Relaxed structures from a DFT study of a Si dangling bond (backed by three Si, a model of the Pb1 centre) near the interface of Si4O5N2 on Si(001)

They can include metastable forms and reference structures, such as a clean host or a free molecule. Learned potentials proposed many of the starting structures, and made any amorphous part.

A reaction's end (H6N22O54Si154, charge +1, net moment 1 μB), relaxed in HSE06:
236
Lattice="11.5491 0 0 0 11.5491 0 -0.5436 -0.5228 28.8671" pbc="T T T"
O 10.912 7.279 0.16
O 0.389 11.352 0.342
O 3.299 11.321 0.362
Si 10.295 11.419 0.518
Si 9.297 3.832 0.566
O 5.15 6.028 0.619
Si 4.942 11.253 0.628
Si 2.194 3.562 0.657
Si 4.577 7.539 0.676
Si 5.178 3.287 0.822
Si 9.471 7.442 0.992
Si 2.276 7.582 1.037
Si 1.841 11.351 1.143
Si 9.562 1.79 1.833
O 5.554 8.076 1.863
Si 9.55 9.57 1.972
Si 5.484 1.463 2.143
Si 5.467 5.233 2.052
Si 1.799 5.521 2.051
Si 9.382 5.513 2.228
Si 1.838 1.835 2.254
Si 5.532 9.663 2.307
Si 1.813 9.414 2.402
Si 7.583 1.719 3.272
Si 11.353 1.861 3.425
Si 7.395 5.596 3.423
Si 11.401 5.553 3.436
Si 7.618 9.651 3.402
Si 3.65 5.553 3.523
Si 11.33 9.457 3.527
Si 3.701 1.722 3.64
Si 3.683 9.564 3.755
Si 7.497 3.646 4.745
Si 7.5 7.605 4.71
Si 7.585 -0.067 4.829
Si 11.356 7.494 4.822
Si 11.362 11.447 4.797
Si 3.701 3.682 4.933
Si 11.376 3.705 4.876
Si 3.7 7.507 4.889
Si 3.644 11.444 5.069
Si 9.405 7.532 6.141
Si 9.475 -0.104 6.203
Si 1.746 3.682 6.246
Si 5.648 3.669 6.226
Si 9.413 3.698 6.173
Si 1.734 7.534 6.193
Si 5.645 7.554 6.191
Si 5.662 11.426 6.23
Si 1.664 -0.113 6.263
Si 9.42 5.629 7.544
Si 1.713 9.473 7.542
Si 9.446 9.477 7.513
Si 1.725 1.781 7.622
Si 5.627 1.766 7.603
Si 9.456 1.794 7.58
Si 1.746 5.627 7.584
Si 5.646 5.625 7.557
Si 5.62 9.48 7.557
Si 3.681 1.753 8.926
Si 7.539 1.758 8.949
Si 3.699 5.636 8.918
Si 7.535 5.633 8.95
Si 11.353 5.635 8.927
Si 3.653 9.497 8.874
Si 7.54 9.491 8.912
Si 11.356 9.487 8.904
Si 11.364 1.779 8.964
Si -0.17 -0.161 10.312
Si 3.662 -0.167 10.286
Si 7.527 -0.159 10.321
Si -0.171 3.699 10.292
Si 3.684 3.68 10.259
Si 7.523 3.685 10.273
Si -0.17 7.588 10.27
Si 3.661 7.597 10.254
Si 7.532 7.584 10.278
Si 9.44 3.647 11.613
Si 1.772 3.663 11.634
Si 5.6 3.687 11.625
Si 9.464 7.613 11.625
Si 5.584 7.665 11.607
Si 1.765 -0.169 11.688
Si 5.569 -0.16 11.662
Si 9.459 -0.154 11.68
Si 1.748 7.565 11.653
Si 9.486 5.618 12.832
Si 5.535 5.697 12.837
Si 5.566 1.763 13.011
Si 9.447 1.764 13.048
Si 1.758 5.593 12.956
Si 1.749 1.76 13.053
Si 1.805 9.464 13.079
Si 5.617 9.525 13.109
Si 9.45 9.498 13.072
Si 7.516 5.779 14.029
Si -0.211 5.444 14.245
Si 3.696 5.676 14.303
Si -0.181 1.715 14.436
Si 7.485 1.727 14.376
Si 3.675 1.815 14.432
Si -0.152 9.424 14.399
Si 3.714 9.461 14.525
Si 7.557 9.63 14.513
Si 7.331 3.865 15.272
Si -0.122 7.365 15.526
Si 7.532 7.546 15.575
Si 3.614 3.811 15.735
Si -0.183 -0.229 15.803
Si 3.732 -0.097 15.811
Si -0.262 3.621 15.825
Si 3.742 7.471 15.864
Si 7.619 -0.008 16.054
Si 9.064 3.863 16.745
Si 5.627 4.449 16.786
Si 9.484 7.077 16.771
Si 5.788 6.799 16.943
Si 1.692 6.878 16.921
Si 1.746 0.192 17.019
H 1.725 1.692 17.002
Si 1.707 4.373 17.059
Si 5.571 -0.033 17.313
N 9.29 5.427 17.412
Si 9.681 -0.035 17.476
O 8.293 2.755 17.755
O 1.391 7.839 18.221
O 5.354 10.121 18.203
O 6.04 3.95 18.325
N 5.64 1.351 18.421
N 9.755 7.637 18.402
O 9.467 10.231 18.44
O 10.239 1.115 18.533
O 1.98 3.71 18.54
O 6.298 6.978 18.493
Si 6.897 2.597 18.595
Si 9.694 6.015 18.949
Si 1.844 -0.046 19.358
Si 9.383 8.942 19.413
O 11.125 5.459 19.46
N 3.558 -0.096 19.605
O 3.419 8.674 19.56
Si 4.425 9.949 19.551
Si 1.814 8.376 19.681
Si 4.535 1.328 19.789
N 1.044 1.492 19.939
Si 7.139 7.072 19.882
Si 10.869 1.319 20.037
Si 1.919 3.045 20.023
N 7.798 8.675 20.012
N 1.191 9.993 20.041
O 7.404 2.31 20.093
N 8.482 5.936 20.126
N 3.477 2.527 20.568
O 1.356 7.108 20.671
O 10.379 9.029 20.74
O 7.554 -0.3 20.823
Si 0.442 5.713 20.814
O 5.411 9.714 20.806
O 10.617 -0.012 20.904
O 10.147 2.486 20.903
H 6.135 6.848 20.924
O 1.319 4.303 20.958
Si 7.012 9.747 21.073
Si 7.043 1.19 21.23
Si -0.094 10.189 21.172
N 5.363 1.17 21.333
Si 9.012 5.653 21.732
N 10.748 5.886 22.029
H 2.902 0.52 22.082
Si 3.877 1.613 22.069
O 8.639 4.159 22.215
Si 9.251 2.671 22.265
O 7.983 1.668 22.451
O 8.083 6.689 22.561
O 7.304 9.263 22.602
O 0.546 10.359 22.662
Si 7.215 7.813 23.318
O 5.629 7.43 23.374
O 3.953 2.04 23.642
O 10.157 2.439 23.573
H 1.259 4.749 23.725
Si 10.952 6.17 23.72
O 10.79 7.749 24.087
Si 1.005 10.884 24.153
H 7.07 4.378 24.347
N 0.846 5.461 24.311
O 2.506 -0.058 24.364
O 3.224 8.086 24.351
O 9.636 5.542 24.451
O 0.04 0.539 24.612
Si 4.704 7.512 24.697
Si 3.58 1.039 24.909
Si 10.483 1.657 24.943
N 7.817 7.75 24.923
N 0.878 9.483 25.127
N 7.108 4.952 25.176
Si 8.377 6.093 25.311
O 4.903 0.261 25.427
O 4.606 6.03 25.385
Si 10.907 8.755 25.357
O 9.783 9.904 25.47
O 9.212 0.913 25.618
Si 2.19 8.493 25.551
N 5.369 8.619 25.836
O 11.012 2.762 25.986
Si 1.338 5.543 25.962
Si 7.051 8.832 26.042
N 7.266 10.553 26.044
O 3.041 1.955 26.129
Si 5.736 5.148 26.173
O 1.803 7.068 26.221
Si 8.896 11.014 26.263
O 2.467 4.466 26.394
Si 5.918 -0.084 26.658
O 10.895 7.91 26.731
O 2.947 9.361 26.674
N 5.094 3.68 26.804
N 8.87 6.165 26.936
Si 3.4 3.291 27.006
N -0.006 5.245 27.006
Si 4.444 9.097 27.185
O 6.464 1.296 27.311
Si -0.408 3.608 27.345
O 6.298 6.026 27.431
Si 10.458 6.507 27.421
O 7.448 8.38 27.557
Si 6.065 2.75 27.93
Si 7.629 6.797 27.939
N 5.084 10.539 27.892
O 9.22 11.018 27.859
O 0.696 2.841 28.232
O 9.864 3.581 28.303
O 4.374 7.903 28.255
O 7.411 3.424 28.514
H 1.21 7.292 28.55
N 3.179 2.992 28.728

A reaction's end (H6N22O54Si154, charge +1, net moment 1 μB), relaxed in HSE06:
236
Lattice="11.5491 0 0 0 11.5491 0 -0.5436 -0.5228 28.8671" pbc="T T T"
O 10.953 7.31 0.151
O 3.31 11.413 0.315
O 0.376 11.463 0.284
Si 10.263 11.466 0.502
Si 9.301 3.85 0.563
O 5.14 6.015 0.588
Si 4.539 7.51 0.637
Si 4.968 11.275 0.609
Si 2.2 3.515 0.652
Si 5.188 3.285 0.822
Si 1.841 0.014 0.99
Si 9.502 7.455 0.981
Si 2.245 7.393 1.055
H 1.782 9.988 1.229
Si 9.55 1.811 1.828
O 5.486 8.072 1.836
Si 9.55 9.589 1.935
Si 5.466 5.234 2.034
Si 5.5 1.464 2.134
Si 1.779 5.398 2.096
Si 9.38 5.528 2.216
Si 1.84 1.847 2.324
Si 5.525 9.663 2.254
Si 1.804 9.131 2.518
Si 7.584 1.726 3.278
Si 11.322 1.857 3.44
Si 7.39 5.605 3.41
Si 7.61 9.648 3.372
Si 11.376 5.535 3.455
Si 3.662 5.558 3.519
Si 11.287 9.466 3.53
Si 3.738 1.724 3.657
Si 3.719 9.598 3.743
Si 7.495 3.655 4.74
Si 7.492 7.609 4.695
Si 7.577 -0.075 4.812
Si 11.348 7.489 4.823
Si 11.362 11.452 4.804
Si 3.711 3.689 4.939
Si 11.365 3.695 4.894
Si 3.686 7.52 4.873
Si 3.633 -0.089 5.078
Si 9.393 7.53 6.14
Si 1.748 3.68 6.247
Si 5.654 3.67 6.232
Si 9.399 3.692 6.183
Si 1.729 7.537 6.194
Si 5.637 7.562 6.181
Si 5.662 11.417 6.228
Si 9.465 11.432 6.199
Si 1.66 -0.114 6.274
Si 9.414 5.628 7.546
Si 1.705 9.472 7.547
Si 9.44 9.472 7.517
Si 1.722 1.783 7.627
Si 5.628 1.76 7.601
Si 9.446 1.783 7.58
Si 1.743 5.628 7.583
Si 5.644 5.632 7.553
Si 5.616 9.478 7.56
Si 3.681 1.751 8.927
Si 3.696 5.636 8.918
Si 11.351 5.634 8.928
Si 3.648 9.496 8.877
Si 7.536 9.487 8.917
Si 11.353 9.484 8.91
Si 7.534 1.751 8.954
Si 11.358 1.777 8.965
Si 7.528 5.635 8.952
Si -0.176 -0.162 10.317
Si 3.659 -0.169 10.289
Si 7.523 -0.165 10.329
Si -0.177 3.698 10.295
Si 3.685 3.679 10.26
Si 7.519 3.683 10.274
Si -0.175 7.587 10.276
Si 3.659 7.597 10.258
Si 7.531 7.583 10.287
Si 9.434 3.648 11.616
Si 1.77 3.661 11.633
Si 5.597 3.685 11.627
Si 9.463 7.61 11.632
Si 5.581 7.664 11.612
Si 1.763 -0.17 11.69
Si 5.564 -0.162 11.668
Si 9.456 -0.155 11.688
Si 1.747 7.562 11.656
Si 9.482 5.617 12.84
Si 5.536 5.695 12.841
Si 5.564 1.761 13.015
Si 1.757 5.589 12.961
Si 1.747 1.76 13.057
Si 9.443 1.765 13.054
Si 1.803 9.463 13.082
Si 5.615 9.523 13.115
Si 9.449 9.495 13.079
Si 7.514 5.778 14.033
Si -0.212 5.442 14.246
Si 3.697 5.673 14.304
Si -0.183 1.715 14.437
Si 7.481 1.727 14.378
Si 3.675 1.815 14.433
Si -0.152 9.422 14.401
Si 3.712 9.458 14.529
Si 7.556 9.627 14.517
Si 7.331 3.865 15.278
Si -0.124 7.364 15.528
Si 7.53 7.544 15.582
Si 3.614 3.811 15.739
Si -0.183 -0.23 15.804
Si 3.733 -0.098 15.813
Si -0.264 3.621 15.829
Si 3.74 7.468 15.867
Si 7.619 -0.009 16.055
Si 9.066 3.863 16.745
Si 5.626 4.446 16.79
Si 9.484 7.077 16.77
Si 5.787 6.796 16.947
Si 1.692 6.876 16.921
Si 1.747 0.192 17.017
H 1.728 1.692 17.006
Si 1.705 4.373 17.056
Si 5.574 -0.035 17.312
N 9.29 5.427 17.416
Si 9.681 -0.035 17.472
O 8.296 2.754 17.759
O 1.392 7.836 18.225
O 5.358 10.12 18.208
O 6.041 3.948 18.332
N 5.646 1.348 18.423
N 9.757 7.638 18.404
O 9.466 10.235 18.444
O 10.244 1.114 18.531
O 1.978 3.714 18.541
O 6.294 6.976 18.501
Si 6.9 2.596 18.596
Si 9.697 6.016 18.948
Si 1.847 -0.045 19.354
Si 9.384 8.943 19.412
O 11.127 5.459 19.465
N 3.561 -0.095 19.609
O 3.421 8.675 19.565
Si 4.428 9.949 19.552
Si 1.816 8.377 19.681
Si 4.54 1.328 19.787
N 1.048 1.493 19.941
Si 7.142 7.072 19.883
Si 10.873 1.319 20.031
Si 1.922 3.046 20.021
N 7.801 8.674 20.015
N 1.194 9.994 20.042
O 7.408 2.31 20.095
N 8.489 5.939 20.132
N 3.481 2.529 20.565
O 1.361 7.11 20.676
O 10.379 9.031 20.742
O 7.557 -0.301 20.834
Si 0.448 5.713 20.812
O 5.412 9.715 20.811
O 10.621 -0.007 20.906
O 10.151 2.489 20.897
H 6.146 6.847 20.934
O 1.328 4.307 20.962
Si 7.013 9.745 21.074
Si 7.046 1.191 21.232
Si -0.093 10.191 21.167
N 5.367 1.172 21.335
Si 9.022 5.652 21.733
N 10.759 5.886 22.035
H 2.904 0.524 22.084
Si 3.878 1.618 22.062
O 8.651 4.16 22.223
Si 9.258 2.67 22.259
O 7.989 1.67 22.452
O 8.093 6.678 22.578
O 7.303 9.255 22.605
O 0.544 10.36 22.664
Si 7.217 7.806 23.317
O 5.63 7.421 23.38
O 3.95 2.05 23.637
O 10.171 2.436 23.564
H 1.38 4.904 23.708
Si 10.962 6.183 23.72
O 10.771 7.766 24.066
Si 1.009 10.883 24.149
N 0.867 5.508 24.335
O 2.507 -0.057 24.363
H 7.086 4.373 24.356
O 3.217 8.062 24.37
O 9.662 5.546 24.473
O 0.045 0.535 24.626
Si 4.705 7.501 24.701
Si 3.579 1.046 24.898
Si 10.489 1.659 24.934
N 7.819 7.747 24.925
N 0.881 9.478 25.124
N 7.124 4.949 25.185
Si 8.39 6.094 25.313
Si 10.904 8.759 25.34
O 4.904 0.268 25.416
O 4.616 6.021 25.391
O 9.785 9.91 25.471
O 9.209 0.921 25.602
Si 2.191 8.495 25.569
N 5.369 8.613 25.838
O 11.011 2.764 25.985
Si 1.359 5.564 25.986
Si 7.052 8.831 26.037
N 7.263 10.553 26.025
O 3.044 1.959 26.125
Si 5.751 5.146 26.179
Si 8.889 11.023 26.243
O 1.831 7.083 26.297
O 2.48 4.474 26.406
Si 5.923 -0.078 26.639
O 10.909 7.905 26.71
O 2.952 9.402 26.66
N 5.102 3.679 26.808
N 8.882 6.17 26.941
Si 3.409 3.289 27.005
N 0.013 5.245 27.019
Si 4.442 9.106 27.174
O 6.472 1.295 27.302
Si -0.397 3.604 27.345
O 6.309 6.033 27.436
Si 10.473 6.511 27.413
O 7.45 8.387 27.557
O 9.194 11.037 27.845
Si 6.074 2.748 27.927
Si 7.643 6.805 27.938
N 5.097 10.542 27.879
O 0.695 2.809 28.23
O 4.318 7.911 28.242
O 9.879 3.592 28.309
O 7.422 3.427 28.5
N 3.183 2.97 28.726
